Relaxed structures from a DFT study of a free-standing (001) film of 4 cation layers cut from α-PbO2-type (Pbcn) SnO2; indexed on a 4.7 × 5.7 × 5.2 Å cell, bare

They can include metastable forms, forms that only their symmetry keeps from distorting, and reference structures, such as a clean host or a free molecule. Many lattices were held, and may come from another functional. Learned potentials proposed many of the starting structures, and made any amorphous part.

A bulk crystal (SnO2), relaxed in r2SCAN+rVV10 with the lattice free:
{"group": "Pbcn", "cell": {"a": 4.724, "b": 5.73, "c": 5.23}, "sites": [["O", "8d", 0.2306, 0.1066, 0.9216], ["Sn", "4c", 0, 0.166, 0.25]]}

A film (16 O and 8 Sn atoms), relaxed in r2SCAN+rVV10:
24
Lattice="4.7244 0 0 0 5.7302 0 0 0 23.7" pbc="T T F"
O 3.85 1.388 6.996
O 3.27 4.253 6.996
Sn 2.566 0.134 7.888
Sn 4.554 2.999 7.887
O 1.455 1.828 8.605
O 0.941 4.693 8.605
O 3.339 0.355 9.748
O 3.782 3.22 9.747
Sn 2.34 1.983 10.509
Sn 0.057 4.848 10.509
O 0.992 0.722 11.372
O 1.405 3.587 11.372
O 3.418 2.199 12.296
O 3.704 5.064 12.296
Sn 4.69 0.919 13.179
Sn 2.432 3.784 13.179
O 1.259 2.251 13.977
O 1.139 5.116 13.977
O 3.766 0.667 15.04
O 3.358 3.532 15.04
Sn 2.169 1.885 15.768
Sn 0.231 4.75 15.768
O 1.426 0.323 16.704
O 0.973 3.188 16.703

A film (16 O and 8 Sn atoms), relaxed in r2SCAN+rVV10:
24
Lattice="4.7244 0 0 0 5.7302 0 0 0 23.7" pbc="T T F"
O 3.776 2.555 7.006
O 3.311 5.42 7.006
Sn 4.518 0.987 7.934
Sn 2.569 3.852 7.934
O 1.387 2.197 8.67
O 0.975 5.063 8.671
O 3.632 0.642 9.732
O 3.454 3.507 9.732
Sn 2.317 1.945 10.532
Sn 0.045 4.81 10.532
O 1.084 0.627 11.432
O 1.277 3.492 11.432
O 3.446 2.248 12.269
O 3.639 5.113 12.269
Sn 4.679 0.93 13.169
Sn 2.406 3.795 13.169
O 1.269 2.233 13.969
O 1.091 5.098 13.969
O 3.749 0.679 15.03
O 3.335 3.544 15.031
Sn 2.154 1.889 15.766
Sn 0.205 4.754 15.766
O 1.415 0.319 16.694
O 0.944 3.185 16.694

A film (16 O and 8 Sn atoms), relaxed in r2SCAN+rVV10:
24
Lattice="4.7244 0 0 0 5.7302 0 0 0 23.6" pbc="T T F"
O 3.902 1.355 6.977
O 3.276 4.22 6.977
Sn 2.591 0.12 7.851
Sn 4.587 2.985 7.85
O 1.512 1.841 8.54
O 0.942 4.707 8.54
O 3.304 0.3 9.741
O 3.874 3.166 9.741
Sn 2.358 1.99 10.458
Sn 0.096 4.856 10.458
O 0.922 0.811 11.273
O 1.533 3.676 11.273
O 3.284 2.074 12.327
O 3.895 4.939 12.326
Sn 4.721 0.894 13.142
Sn 2.458 3.759 13.142
O 0.943 2.584 13.859
O 1.512 5.448 13.859
O 3.874 1.043 15.06
O 3.305 3.908 15.06
Sn 0.229 2.764 15.749
Sn 2.225 5.629 15.749
O 1.541 1.529 16.623
O 0.914 4.394 16.623
